Relaxed point defects in AlSi2O6 (P-1)

Each is one defect in a periodic cell, named by the atoms that it adds and removes. Nearby atoms may have rearranged, and its site needn't be the most stable one. Unless it was free, the lattice is the bulk crystal's, which may come from another functional.

One Al vacancy (Al7O48Si16, charge -1, atomic moments summing to 1.7 μB), loosely relaxed in r2SCAN+rVV10:
71
Lattice="-0.8657 -4.7554 9.1151 -10.4278 -0.0168 0.0526 -5.1949 -9.0594 0.014" pbc="T T T"
Al -4.068 -5.505 0.017
Al -9.252 -5.375 0.043
Al -6.336 -3.682 0.028
O -15.37 -9.297 0.646
O -4.97 -0.426 0.578
O -7.586 -4.914 0.69
O -12.839 -4.846 0.78
O -7.509 -8.626 1.125
O -9.633 -6.829 1.13
O -10.145 -4.107 1.142
O -4.937 -4.044 1.127
O -7.009 -2.279 1.137
O -1.75 -2.264 1.112
O -12.599 -8.639 1.16
O -4.681 -6.665 1.151
Si -12.573 -8.439 2.728
Si -4.695 -6.843 2.711
Si -4.755 -3.916 2.738
Si -2.038 -2.378 2.729
Si -7.252 -2.327 2.749
Si -7.334 -8.448 2.768
Si -9.889 -6.916 2.755
Si -9.925 -3.935 2.764
O -8.718 -2.93 3.083
O -3.503 -2.931 3.061
O -6.134 -7.469 3.162
O -11.348 -7.437 3.157
O -7.065 -9.943 3.33
O -8.746 -7.905 3.332
O -13.946 -7.823 3.33
O -9.651 -5.421 3.332
O -12.327 -9.911 3.409
O -4.505 -5.369 3.407
O -11.313 -3.36 3.37
O -6.102 -3.278 3.376
O -7.76 -6.022 5.742
O -5.162 -10.552 5.759
O -10.367 -10.463 5.849
O -6.763 -8.446 5.808
O -2.564 -5.945 5.798
O -4.217 -3.866 5.824
O -12.078 -8.438 5.885
O -9.393 -3.947 5.886
O -10.396 -6.397 6.003
O -12.96 -10.945 6.071
O -7.752 -10.894 6.096
O -5.153 -6.369 6.102
Si -9.222 -11.435 6.442
Si -11.78 -9.929 6.441
Si -6.494 -9.92 6.419
Si -6.63 -6.952 6.43
Si -11.84 -6.938 6.43
Si -9.13 -5.454 6.44
Si -3.948 -5.356 6.389
Si -14.435 -11.506 6.501
O -6.326 -9.725 8.031
O -6.827 -7.047 8.04
O -8.97 -5.523 8.003
O -3.694 -5.149 8.009
O -9.471 -11.537 8.059
O -14.614 -11.43 8.068
O -11.565 -9.738 8.068
O -12.069 -6.994 8.072
O -6.258 -4.458 8.413
O -8.893 -8.918 8.495
O -6.115 -13.488 8.561
O -3.702 -8.879 8.557
Al -9.828 -12.965 9.146
Al -7.655 -5.562 9.139
Al -2.359 -5.619 9.121
Al -12.421 -8.467 9.164

One Al vacancy (Al7O48Si16, charge -3), loosely relaxed in r2SCAN+rVV10:
71
Lattice="-0.8657 -4.7554 9.1151 -10.4278 -0.0168 0.0526 -5.1949 -9.0594 0.014" pbc="T T T"
Al -8.964 -8.276 0.038
Al -9.291 -5.398 0.044
Al -1.316 -0.766 0.008
Al -6.778 -0.741 0.059
O -4.945 -0.499 0.569
O -7.617 -4.913 0.694
O -15.387 -9.391 0.756
O -12.866 -4.824 0.807
O -7.563 -8.589 1.146
O -9.671 -6.842 1.136
O -4.667 -6.612 1.145
O -10.176 -4.111 1.121
O -4.973 -4.008 1.135
O -7.04 -2.258 1.122
O -1.799 -2.239 1.086
O -12.524 -8.532 1.163
Si -12.561 -8.394 2.717
Si -7.326 -8.442 2.747
Si -4.699 -6.845 2.685
Si -9.953 -3.912 2.732
Si -4.777 -3.904 2.732
Si -2.063 -2.356 2.682
Si -7.281 -2.3 2.728
Si -9.881 -6.903 2.765
O -8.738 -2.922 3.069
O -3.514 -2.935 3.076
O -6.123 -7.475 3.177
O -11.325 -7.427 3.222
O -7.113 -9.938 3.342
O -13.92 -7.764 3.344
O -9.655 -5.391 3.31
O -11.336 -3.339 3.348
O -12.356 -9.885 3.386
O -8.72 -7.858 3.358
O -4.564 -5.359 3.406
O -6.124 -3.241 3.37
O -7.765 -6.06 5.744
O -5.167 -10.594 5.765
O -6.744 -8.477 5.816
O -2.568 -5.983 5.796
O -10.352 -10.493 5.867
O -12.015 -8.441 5.865
O -9.328 -3.95 5.862
O -4.207 -3.902 5.853
O -12.949 -10.925 5.991
O -10.384 -6.386 5.993
O -7.761 -10.91 6.109
O -5.148 -6.385 6.097
Si -6.49 -9.954 6.435
Si -11.771 -9.932 6.433
Si -6.622 -6.974 6.436
Si -3.93 -5.393 6.443
Si -14.399 -11.515 6.501
Si -9.217 -11.475 6.473
Si -11.819 -6.936 6.455
Si -9.126 -5.45 6.463
O -6.323 -9.759 8.041
O -6.82 -7.088 8.032
O -8.913 -5.523 8.006
O -3.692 -5.208 8.042
O -9.487 -11.561 8.081
O -14.494 -11.411 8.054
O -11.599 -9.78 8.063
O -12.057 -7.066 8.057
O -6.243 -4.493 8.387
O -6.217 -13.459 8.455
O -8.911 -8.943 8.488
O -3.757 -8.813 8.573
Al -4.875 -10.281 9.097
Al -7.213 -8.442 9.141
Al -12.483 -8.444 9.158

One Al vacancy (Al7O48Si16, charge -2, atomic moments summing to 0.8 μB), loosely relaxed in r2SCAN+rVV10:
71
Lattice="-0.8657 -4.7554 9.1151 -10.4278 -0.0168 0.0526 -5.1949 -9.0594 0.014" pbc="T T T"
Al -8.978 -8.246 0.035
Al -9.274 -5.386 0.043
Al -6.341 -3.683 0.027
Al -6.768 -0.759 0.042
Al -1.44 -0.838 0.009
O -4.933 -0.488 0.568
O -15.393 -9.354 0.69
O -7.604 -4.912 0.691
O -12.857 -4.833 0.804
O -7.527 -8.61 1.13
O -9.657 -6.837 1.132
O -4.672 -6.642 1.144
O -10.164 -4.105 1.128
O -4.959 -4.026 1.134
O -7.029 -2.263 1.126
O -1.771 -2.253 1.106
O -12.566 -8.582 1.163
Si -12.564 -8.413 2.719
Si -4.693 -6.835 2.699
Si -9.941 -3.922 2.745
Si -4.77 -3.903 2.734
Si -2.053 -2.371 2.711
Si -7.269 -2.308 2.736
Si -7.335 -8.445 2.759
Si -9.888 -6.906 2.759
O -8.735 -2.918 3.068
O -3.513 -2.927 3.075
O -6.125 -7.478 3.159
O -11.336 -7.427 3.199
O -7.086 -9.94 3.332
O -8.735 -7.881 3.342
O -13.932 -7.789 3.338
O -9.649 -5.403 3.318
O -12.344 -9.894 3.4
O -4.539 -5.358 3.408
O -11.327 -3.352 3.362
O -6.119 -3.256 3.373
O -7.76 -6.049 5.741
O -5.161 -10.577 5.757
O -6.747 -8.465 5.811
O -2.561 -5.958 5.799
O -4.214 -3.881 5.835
O -10.352 -10.471 5.86
O -12.052 -8.442 5.879
O -9.356 -3.951 5.871
O -12.946 -10.943 6.022
O -10.391 -6.388 6.005
O -7.751 -10.908 6.108
O -5.146 -6.379 6.096
Si -11.774 -9.935 6.435
Si -6.485 -9.94 6.429
Si -6.621 -6.968 6.434
Si -11.83 -6.941 6.439
Si -9.118 -5.453 6.45
Si -3.94 -5.371 6.409
Si -14.41 -11.511 6.503
Si -9.218 -11.453 6.459
O -6.321 -9.747 8.038
O -6.827 -7.069 8.033
O -8.945 -5.518 8.007
O -3.686 -5.171 8.018
O -9.477 -11.552 8.072
O -14.556 -11.426 8.057
O -11.585 -9.762 8.064
O -12.06 -7.02 8.068
O -6.248 -4.482 8.387
O -8.902 -8.933 8.492
O -6.166 -13.49 8.556
O -3.741 -8.81 8.57
Al -4.882 -10.264 9.113
Al -12.465 -8.469 9.157

One Si vacancy (Al8O48Si15, charge -2), loosely relaxed in r2SCAN+rVV10:
71
Lattice="-0.8657 -4.7554 9.1151 -10.4278 -0.0168 0.0526 -5.1949 -9.0594 0.014" pbc="T T T"
Al -3.998 -5.474 0.023
Al -1.51 -0.592 0.015
Al -9.062 -8.043 0.053
Al -14.036 -8.345 0.245
Al -6.633 -0.869 0.266
O -7.694 -4.919 0.593
O -12.778 -4.796 0.58
O -15.472 -9.421 0.819
O -10.137 -9.352 0.848
O -10.259 -3.892 0.905
O -1.949 -2.118 0.944
O -9.773 -6.628 1.032
O -7.549 -8.332 1.09
O -4.944 -4.27 1.134
O -6.918 -2.438 1.145
O -4.255 -6.854 1.212
O -12.778 -8.835 1.467
Si -10.081 -3.79 2.543
Si -2.189 -2.219 2.555
Si -7.398 -8.25 2.71
Si -10.009 -6.767 2.667
Si -4.728 -4.044 2.734
Si -7.235 -2.558 2.73
Si -4.562 -6.968 2.809
O -8.776 -2.95 2.968
O -3.604 -2.896 2.963
O -11.384 -7.441 3.067
O -6.107 -7.369 3.105
O -7.288 -9.792 3.214
O -9.951 -5.248 3.19
O -11.395 -3.108 3.19
Si -12.486 -8.62 3.348
O -8.746 -7.586 3.271
O -6.174 -3.634 3.339
O -12.091 -10.218 3.39
O -4.283 -5.462 3.382
O -14.028 -8.054 3.547
O -12.237 -8.671 5.129
O -10.429 -10.627 5.656
O -3.95 -3.961 5.804
O -5.166 -10.687 5.882
O -6.61 -8.43 5.902
O -7.806 -10.804 6.048
O -7.47 -5.818 6.029
O -9.415 -4.097 6.008
O -12.972 -11.041 6.134
Si -11.823 -9.859 6.101
O -4.951 -6.435 6.167
Si -9.248 -11.465 6.349
O -9.905 -6.859 6.288
Si -6.492 -9.954 6.446
Si -14.404 -11.654 6.547
O -2.321 -6.181 6.476
Si -6.453 -6.934 6.555
Si -9.042 -5.619 6.593
Si -3.807 -5.395 6.578
O -11.584 -9.446 7.721
O -9.618 -11.458 7.947
O -12.444 -6.671 7.887
O -6.343 -9.875 8.074
O -3.842 -4.983 8.135
O -14.58 -11.638 8.183
O -6.667 -7.083 8.165
O -8.858 -5.274 8.24
O -3.806 -8.877 8.35
O -8.878 -8.848 8.374
O -11.552 -13.445 8.649
O -6.205 -13.324 8.589
Al -12.557 -8.277 8.836
Al -10.243 -9.956 8.945
Al -7.201 -8.541 9.122

One Si vacancy (Al8O48Si15, charge -4), loosely relaxed in r2SCAN+rVV10:
71
Lattice="-0.8657 -4.7554 9.1151 -10.4278 -0.0168 0.0526 -5.1949 -9.0594 0.014" pbc="T T T"
Al -3.99 -5.501 0.134
Al -6.297 -3.723 0.114
Al -6.665 -0.794 0.175
Al -14.1 -8.331 0.286
O -4.9 -0.414 0.542
O -7.609 -4.885 0.698
O -10.263 -0.46 0.703
O -12.789 -4.892 0.774
O -7.587 -8.581 1.049
O -1.877 -2.243 1.034
O -9.639 -6.72 1.08
O -10.126 -3.917 1.115
O -12.718 -8.754 1.177
O -4.373 -6.897 1.236
O -4.906 -4.211 1.186
O -6.808 -2.295 1.264
Si -7.478 -8.344 2.675
Si -10.007 -6.711 2.735
Si -9.865 -3.796 2.712
Si -2.06 -2.319 2.652
Si -4.693 -4.067 2.804
O -6.376 -7.212 2.936
Si -4.695 -7.093 2.889
Si -7.135 -2.351 2.867
O -3.484 -2.998 3.066
O -8.681 -2.754 3.077
O -11.461 -6.81 3.218
O -9.362 -5.234 3.229
O -7.198 -9.86 3.253
O -8.902 -7.85 3.254
O -11.264 -3.204 3.333
O -4.404 -5.52 3.407
O -6.107 -3.525 3.39
O -4.085 -8.244 3.698
O -12.003 -10.148 3.808
Si -11.857 -9.941 5.424
O -10.311 -10.4 5.688
O -12.114 -8.392 5.714
O -2.586 -5.867 5.735
O -4.259 -3.817 5.767
O -5.138 -10.629 5.913
O -6.676 -8.484 5.91
O -7.802 -6.136 5.86
O -9.327 -3.982 5.932
O -12.94 -10.962 6.091
O -7.747 -10.887 6.1
O -10.415 -6.4 6.093
O -5.188 -6.298 6.112
Si -11.914 -6.943 6.34
Si -9.264 -11.382 6.397
Si -3.953 -5.299 6.362
Si -6.479 -9.97 6.51
Si -6.588 -6.981 6.511
Si -9.151 -5.495 6.499
Si -14.36 -11.55 6.565
O -9.481 -11.474 7.999
O -11.516 -9.646 8.039
O -12.219 -6.999 7.962
O -3.717 -5.078 7.956
O -6.308 -9.84 8.127
O -6.776 -7.088 8.117
O -8.949 -5.415 8.088
O -14.603 -11.645 8.174
O -6.266 -4.449 8.357
O -6.222 -13.452 8.476
O -8.82 -8.864 8.498
O -3.749 -8.939 8.521
Al -12.422 -8.511 9.029
Al -9.879 -12.867 9.123
Al -10.19 -10.026 9.088
Al -2.353 -5.568 9.065

One Si vacancy (Al8O48Si15, charge -1, atomic moments summing to 0.8 μB), loosely relaxed in r2SCAN+rVV10:
71
Lattice="-0.8657 -4.7554 9.1151 -10.4278 -0.0168 0.0526 -5.1949 -9.0594 0.014" pbc="T T T"
Al -9.066 -8.064 0.047
Al -3.994 -5.459 0.044
Al -6.33 -3.795 0.031
Al -1.509 -0.596 0.019
Al -14.048 -8.312 0.272
Al -6.638 -0.878 0.286
O -7.69 -4.938 0.59
O -12.766 -4.804 0.575
O -15.453 -9.438 0.766
O -10.142 -9.379 0.813
O -10.246 -3.905 0.912
O -1.933 -2.123 0.946
O -9.779 -6.647 1.021
O -7.552 -8.344 1.089
O -4.936 -4.255 1.146
O -4.265 -6.845 1.223
O -6.937 -2.445 1.15
O -12.779 -8.83 1.447
Si -10.075 -3.798 2.552
Si -2.181 -2.225 2.563
Si -7.395 -8.26 2.711
Si -10.004 -6.775 2.651
Si -7.24 -2.555 2.743
Si -4.565 -6.965 2.825
Si -4.724 -4.036 2.753
O -8.777 -2.951 2.989
O -3.599 -2.891 2.974
O -11.381 -7.438 3.063
O -6.11 -7.373 3.113
O -7.276 -9.798 3.22
O -9.927 -5.262 3.195
O -11.395 -3.128 3.196
O -8.75 -7.598 3.279
O -12.096 -10.207 3.392
Si -12.479 -8.611 3.365
O -4.285 -5.46 3.395
O -6.174 -3.626 3.352
O -14.018 -8.049 3.555
O -12.186 -8.645 5.138
O -10.396 -10.601 5.659
O -3.97 -3.975 5.803
O -5.146 -10.643 5.887
O -6.654 -8.456 5.902
O -7.591 -5.965 5.962
O -9.392 -4.021 5.985
O -12.943 -11.02 6.146
O -7.784 -10.852 6.071
Si -11.793 -9.846 6.105
O -9.966 -6.706 6.163
O -5.015 -6.406 6.156
Si -9.243 -11.481 6.354
Si -6.496 -9.972 6.464
O -2.36 -6.226 6.464
Si -14.385 -11.574 6.567
Si -6.471 -6.98 6.556
Si -9 -5.456 6.611
Si -3.832 -5.405 6.575
O -11.556 -9.415 7.718
O -9.631 -11.478 7.947
O -12.384 -6.669 7.873
O -6.332 -9.867 8.087
O -3.84 -5.015 8.135
O -14.57 -11.632 8.194
O -6.722 -7.081 8.156
O -8.891 -5.29 8.232
O -3.79 -8.883 8.341
O -8.86 -8.898 8.387
O -11.56 -13.473 8.621
O -6.196 -13.333 8.556
Al -12.551 -8.277 8.86
Al -10.249 -9.979 8.953

One Si vacancy (Al8O48Si15, charge -3, atomic moments summing to 0.9 μB), loosely relaxed in r2SCAN+rVV10:
71
Lattice="-0.8657 -4.7554 9.1151 -10.4278 -0.0168 0.0526 -5.1949 -9.0594 0.014" pbc="T T T"
Al -4.04 -5.477 0.148
Al -6.329 -3.713 0.148
Al -6.544 -0.803 0.215
Al -14.045 -8.276 0.317
O -4.787 -0.402 0.55
O -7.665 -4.854 0.697
O -10.161 -0.471 0.734
O -12.831 -4.86 0.785
O -9.644 -6.728 0.949
O -7.507 -8.51 1.024
O -1.882 -2.203 1.032
O -10.182 -3.971 1.092
O -12.546 -8.603 1.178
O -4.956 -4.225 1.221
O -4.386 -6.888 1.254
O -6.843 -2.258 1.327
Si -10.104 -6.855 2.522
Si -2.097 -2.282 2.643
Si -7.492 -8.316 2.657
O -11.647 -7.228 2.723
Si -9.979 -3.873 2.699
Si -4.697 -4.075 2.833
Si -4.73 -7.087 2.902
Si -7.174 -2.426 2.933
O -6.416 -7.176 2.999
O -8.672 -3.018 3.108
O -3.504 -2.986 3.053
O -7.247 -9.825 3.244
O -8.975 -7.871 3.155
O -9.84 -5.393 3.245
O -11.304 -3.163 3.327
O -4.384 -5.53 3.431
O -6.095 -3.543 3.45
O -4.087 -8.278 3.625
O -12.13 -10.196 3.861
Si -11.879 -9.945 5.48
O -10.327 -10.431 5.628
O -12.043 -8.358 5.665
O -2.488 -5.869 5.727
O -4.191 -3.827 5.726
O -5.139 -10.591 5.945
O -7.743 -10.832 6.04
O -6.671 -8.426 5.953
O -7.732 -6.037 5.966
O -9.368 -3.977 6.01
O -12.958 -10.965 6.144
O -10.332 -6.429 6.194
O -5.102 -6.315 6.175
Si -9.24 -11.374 6.325
Si -3.865 -5.294 6.345
Si -11.85 -6.954 6.398
Si -6.49 -9.928 6.517
Si -14.384 -11.529 6.603
Si -6.532 -6.937 6.576
Si -9.109 -5.46 6.609
O -9.458 -11.437 7.929
O -3.605 -5.025 7.931
O -11.552 -9.613 7.969
O -12.2 -6.997 7.993
O -6.356 -9.828 8.143
O -14.607 -11.606 8.216
O -6.755 -7.061 8.187
O -8.876 -5.335 8.207
O -6.172 -4.491 8.346
O -3.8 -8.903 8.546
O -8.858 -8.795 8.516
O -0.923 -4.436 8.475
Al -9.778 -12.859 9.035
Al -10.205 -10.003 8.994
Al -12.463 -8.506 9.019
Al -2.28 -5.541 9.086

One O vacancy (Al8O47Si16, charge +2), relaxed in r2SCAN+rVV10:
71
Lattice="-0.8657 -4.7554 9.1151 -10.4278 -0.0168 0.0526 -5.1949 -9.0594 0.014" pbc="T T T"
Al -4.152 -5.453 0.027
Al -14.157 -8.293 0.068
Al -9.272 -5.354 0.065
Al -11.654 -3.918 0.246
Al -1.485 -0.637 0.156
O -7.631 -4.897 0.744
O -10.124 -0.547 0.705
O -4.943 -0.408 0.67
O -12.912 -5.029 0.83
O -1.721 -2.268 0.957
O -7.556 -8.47 1.149
O -4.508 -6.909 1.114
O -4.995 -4.164 1.119
O -6.991 -2.264 1.144
O -12.672 -8.547 1.192
O -9.774 -6.805 1.195
O -10.164 -4.13 1.207
Si -2.036 -2.34 2.633
Si -4.7 -6.887 2.743
Si -4.734 -3.929 2.713
Si -12.606 -8.459 2.814
Si -7.382 -8.386 2.799
Si -9.875 -6.825 2.817
Si -9.915 -3.866 2.808
Si -7.21 -2.352 2.758
O -3.496 -2.914 2.927
O -8.697 -2.876 3.115
O -7.075 -9.906 3.226
O -6.175 -7.392 3.155
O -4.426 -5.402 3.317
O -11.327 -3.29 3.341
O -12.212 -9.903 3.382
O -13.972 -7.876 3.418
O -8.8 -7.87 3.395
O -9.679 -5.355 3.421
O -6.075 -3.314 3.375
O -11.424 -7.305 3.527
Si -11.696 -6.936 5.359
O -2.483 -5.927 5.624
O -5.195 -10.537 5.807
O -12.084 -8.408 5.82
O -6.762 -8.42 5.806
O -7.692 -5.966 5.834
O -4.179 -3.887 5.847
O -10.424 -10.477 5.882
O -10.3 -6.412 5.932
O -9.395 -3.92 5.854
O -7.817 -10.854 6.076
O -5.057 -6.406 6.114
O -13.013 -10.864 6.214
Si -6.557 -9.907 6.409
Si -6.549 -6.943 6.441
Si -9.089 -5.403 6.418
Si -3.842 -5.38 6.377
Si -14.473 -11.489 6.492
Si -9.26 -11.444 6.455
Si -11.791 -9.863 6.472
O -6.386 -9.759 8.032
O -3.612 -5.205 8.008
O -14.751 -11.607 8.106
O -9.526 -11.519 8.088
O -11.569 -9.578 8.089
O -6.83 -7.049 8.053
O -8.914 -5.251 8.056
O -11.407 -4.715 8.418
O -8.93 -8.888 8.549
O -6.264 -4.438 8.457
O -3.719 -8.986 8.563
Al -9.865 -12.949 9.143
Al -7.244 -8.465 9.138
Al -7.481 -5.64 9.133

One O vacancy (Al8O47Si16, charge -2, atomic moments summing to 1.7 μB), loosely relaxed in r2SCAN+rVV10:
71
Lattice="-0.8657 -4.7554 9.1151 -10.4278 -0.0168 0.0526 -5.1949 -9.0594 0.014" pbc="T T T"
Al -4.056 -5.381 0.02
O -13.004 -4.579 0.125
O -5.009 -0.353 0.684
O -15.356 -9.529 1.002
O -7.552 -4.985 0.972
O -12.784 -8.61 1.099
O -7.521 -8.552 1.109
O -9.633 -6.771 1.076
O -4.426 -6.785 1.106
O -10.158 -4.058 1.138
O -4.999 -4.074 1.088
O -7.086 -2.269 1.112
O -1.801 -2.202 1.063
Si -12.577 -8.44 2.704
Si -7.339 -8.408 2.718
Si -9.875 -6.864 2.68
Si -4.661 -6.868 2.71
Si -9.973 -3.896 2.747
Si -4.772 -3.894 2.683
Si -7.297 -2.355 2.719
Si -2.065 -2.313 2.655
O -11.327 -7.472 3.04
O -3.523 -2.918 3.006
O -6.11 -7.443 3.109
O -8.743 -2.929 3.133
O -12.324 -9.914 3.329
O -7.135 -9.895 3.326
O -8.718 -7.801 3.32
O -9.756 -5.387 3.336
O -4.502 -5.368 3.31
O -6.116 -3.272 3.341
O -13.914 -7.815 3.373
O -11.35 -3.287 3.35
O -10.369 -10.543 5.818
O -5.133 -10.524 5.809
O -11.997 -8.456 5.847
O -6.735 -8.428 5.825
O -7.785 -6.021 5.837
O -2.588 -6.008 5.785
O -9.364 -3.926 5.832
O -4.164 -3.899 5.828
O -7.739 -10.888 6.035
O -10.394 -6.379 6.056
O -5.174 -6.338 6.116
O -12.964 -10.908 6.165
Si -9.189 -11.461 6.441
Si -6.51 -9.917 6.415
Si -11.844 -6.957 6.449
Si -9.163 -5.414 6.441
Si -14.426 -11.51 6.503
Si -11.715 -9.927 6.476
Si -6.624 -6.951 6.477
Si -3.921 -5.375 6.453
O -9.403 -11.546 8.048
O -6.309 -9.749 8.023
O -8.978 -5.268 8.05
O -14.7 -11.616 8.094
O -11.489 -9.733 8.069
O -12.093 -7.049 8.053
O -6.858 -7.04 8.082
O -3.718 -5.208 8.059
O -8.928 -8.835 8.188
O -1.144 -4.299 8.152
O -11.49 -13.458 8.478
Al -9.813 -12.958 9.136
Al -9.939 -10.017 9.137
Al -7.409 -8.553 9.139
Al -7.55 -5.612 9.139
Al -2.137 -5.476 9.115
Al -15.232 -13.102 9.158
Al -12.428 -8.451 9.164

One O vacancy (Al8O47Si16, charge -4, atomic moments summing to 1.7 μB), loosely relaxed in r2SCAN+rVV10:
71
Lattice="-0.8657 -4.7554 9.1151 -10.4278 -0.0168 0.0526 -5.1949 -9.0594 0.014" pbc="T T T"
Al -6.556 -3.756 0.027
Al -1.146 -0.596 0.006
O -13.021 -4.549 0.067
O -10.159 -9.494 0.982
O -7.551 -4.978 0.973
O -1.807 -2.19 1.036
O -12.779 -8.547 1.079
O -7.539 -8.49 1.07
O -9.695 -6.756 1.07
O -4.484 -6.765 1.098
O -5.001 -4.067 1.074
O -10.164 -4.047 1.13
O -7.088 -2.233 1.079
O -15.364 -9.522 1.196
Si -2.06 -2.285 2.619
Si -12.603 -8.413 2.674
Si -7.365 -8.389 2.671
Si -9.909 -6.856 2.668
Si -4.7 -6.87 2.694
Si -9.966 -3.873 2.731
Si -4.772 -3.881 2.661
Si -7.294 -2.313 2.676
O -3.478 -2.975 2.992
O -11.354 -7.454 3.071
O -6.14 -7.439 3.129
O -8.699 -2.968 3.124
O -12.384 -9.886 3.325
O -7.218 -9.875 3.308
O -8.724 -7.755 3.308
O -9.8 -5.371 3.324
O -4.564 -5.361 3.299
O -11.32 -3.222 3.341
O -6.089 -3.201 3.315
O -13.918 -7.759 3.371
O -10.397 -10.614 5.847
O -5.165 -10.593 5.819
O -6.692 -8.447 5.837
O -2.58 -6.062 5.79
O -4.107 -3.93 5.836
O -11.933 -8.461 5.861
O -7.775 -6.067 5.853
O -9.278 -3.945 5.854
O -7.786 -10.854 6.043
O -10.359 -6.381 6.034
O -5.145 -6.359 6.088
O -13.009 -10.85 6.175
Si -6.521 -9.944 6.432
Si -14.431 -11.536 6.544
Si -9.194 -11.505 6.487
Si -11.717 -9.939 6.501
Si -11.799 -6.951 6.467
Si -6.587 -6.962 6.493
Si -9.133 -5.432 6.492
Si -3.893 -5.404 6.487
O -6.317 -9.765 8.03
O -1.132 -4.302 7.965
O -14.689 -11.63 8.125
O -9.405 -11.587 8.084
O -11.488 -9.748 8.088
O -12.018 -7.059 8.062
O -6.798 -7.06 8.091
O -8.957 -5.331 8.092
O -3.719 -5.273 8.082
O -8.934 -8.845 8.184
O -6.338 -4.321 8.18
Al -9.979 -13.092 9.133
Al -4.919 -10.163 9.118
Al -9.933 -10.061 9.134
Al -7.383 -5.481 9.143
Al -15.352 -13.227 9.156
Al -12.435 -8.415 9.165

One O vacancy (Al8O47Si16, charge +1, atomic moments summing to 0.8 μB), loosely relaxed in r2SCAN+rVV10:
71
Lattice="-0.8657 -4.7554 9.1151 -10.4278 -0.0168 0.0526 -5.1949 -9.0594 0.014" pbc="T T T"
Al -3.931 -5.31 0.035
Al -14.183 -8.237 0.06
Al -9.29 -5.35 0.071
Al -1.493 -0.688 0.161
Al -11.82 -4.062 0.256
O -7.629 -4.905 0.747
O -10.142 -0.515 0.711
O -4.967 -0.412 0.663
O -1.752 -2.289 0.984
O -7.575 -8.51 1.148
O -4.517 -6.854 1.072
O -12.86 -5.149 1.149
O -4.95 -4.078 1.118
O -7.015 -2.264 1.131
O -12.688 -8.544 1.172
O -9.769 -6.821 1.194
O -10.199 -4.124 1.172
Si -2.039 -2.351 2.643
Si -4.711 -6.849 2.69
Si -4.727 -3.898 2.718
Si -7.232 -2.344 2.744
Si -12.625 -8.438 2.79
Si -7.379 -8.399 2.79
Si -9.879 -6.829 2.813
Si -9.94 -3.869 2.766
O -3.501 -2.889 3.009
O -6.174 -7.396 3.117
O -8.71 -2.89 3.091
O -7.069 -9.909 3.24
O -4.493 -5.382 3.326
O -12.253 -9.888 3.36
O -8.795 -7.867 3.393
O -13.982 -7.833 3.387
O -9.687 -5.353 3.399
O -11.32 -3.283 3.36
O -6.082 -3.281 3.367
O -11.425 -7.318 3.528
Si -11.701 -6.958 5.356
O -2.499 -5.959 5.614
O -5.175 -10.54 5.812
O -12.049 -8.428 5.838
O -6.748 -8.431 5.827
O -7.711 -5.98 5.839
O -10.391 -10.481 5.897
O -10.313 -6.401 5.92
O -9.394 -3.916 5.854
O -4.152 -3.89 5.861
O -12.98 -10.897 6.133
O -7.782 -10.858 6.126
O -5.083 -6.383 6.105
Si -6.557 -6.947 6.448
Si -9.104 -5.399 6.417
Si -3.843 -5.394 6.38
Si -14.44 -11.482 6.488
Si -9.231 -11.448 6.477
Si -11.78 -9.893 6.486
Si -6.516 -9.91 6.457
O -3.619 -5.231 8.01
O -14.664 -11.586 8.103
O -9.509 -11.536 8.104
O -6.323 -9.756 8.069
O -11.59 -9.685 8.104
O -6.851 -7.046 8.055
O -8.942 -5.247 8.053
O -3.715 -8.848 8.292
O -1.012 -4.656 8.378
O -8.907 -8.921 8.539
O -6.276 -4.442 8.453
Al -9.868 -12.964 9.143
Al -7.216 -8.487 9.141
Al -7.511 -5.639 9.128

One interstitial Al atom (Al9O48Si16, charge +1), relaxed in r2SCAN+rVV10:
73
Lattice="-0.8657 -4.7554 9.1151 -10.4278 -0.0168 0.0526 -5.1949 -9.0594 0.014" pbc="T T T"
Al -6.262 -3.698 0.047
Al -1.467 -0.923 0.027
Al -9.221 -5.301 0.051
Al -3.771 -5.099 0.065
Al -11.895 -3.796 0.116
Al -11.742 -6.734 0.151
O -10.338 -9.186 0.549
O -7.583 -4.838 0.747
O -15.459 -9.372 0.784
O -4.42 -6.687 0.992
O -12.515 -5.381 1.006
O -10.199 -4.038 1.044
O -7.602 -8.648 1.11
O -12.654 -8.314 1.093
O -9.919 -6.743 1.089
O -6.976 -2.228 1.112
O -4.816 -3.93 1.163
O -1.948 -2.294 1.152
Si -4.697 -6.788 2.611
Si -7.358 -8.397 2.712
Si -9.978 -3.85 2.666
Si -7.276 -2.308 2.721
Si -12.594 -8.337 2.789
Si -9.927 -6.815 2.78
Si -4.727 -3.829 2.799
Si -2.072 -2.306 2.787
O -6.171 -7.347 2.958
O -8.749 -2.863 3.013
O -11.366 -7.389 3.208
O -3.516 -2.858 3.236
O -7.062 -9.852 3.343
O -12.332 -9.845 3.268
O -14.019 -7.816 3.294
O -8.752 -7.79 3.269
O -9.666 -5.32 3.286
O -4.507 -5.344 3.31
O -11.309 -3.269 3.369
O -6.128 -3.242 3.362
O -2.588 -6.119 5.847
O -12.843 -11.09 5.936
O -10.238 -10.517 5.903
O -5.04 -10.537 5.935
O -6.708 -8.457 5.871
O -7.845 -6.053 5.871
O -9.469 -3.971 5.916
O -4.07 -3.899 5.878
O -11.953 -8.561 5.988
O -5.232 -6.257 6.003
O -7.617 -10.915 6.166
O -10.427 -6.449 6.154
Si -14.304 -11.546 6.443
Si -11.694 -10.073 6.435
Si -6.613 -6.946 6.419
Si -3.926 -5.424 6.402
Si -9.077 -11.475 6.498
Si -6.404 -9.908 6.525
Si -9.214 -5.463 6.488
Si -11.867 -7.056 6.566
O -3.786 -5.266 8.039
O -14.207 -11.659 8.122
O -9.351 -11.537 8.133
O -11.65 -10.208 8.111
O -6.245 -9.742 8.139
O -3.728 -8.77 8.142
O -6.809 -6.982 8.052
O -9.022 -5.263 8.125
O -12.052 -7.099 8.183
O -6.331 -13.444 8.485
O -11.694 -13.087 8.461
O -8.837 -8.898 8.501
Al -9.76 -13.004 9.072
Al -7.558 -5.65 9.079
Al -15.123 -12.941 9.171
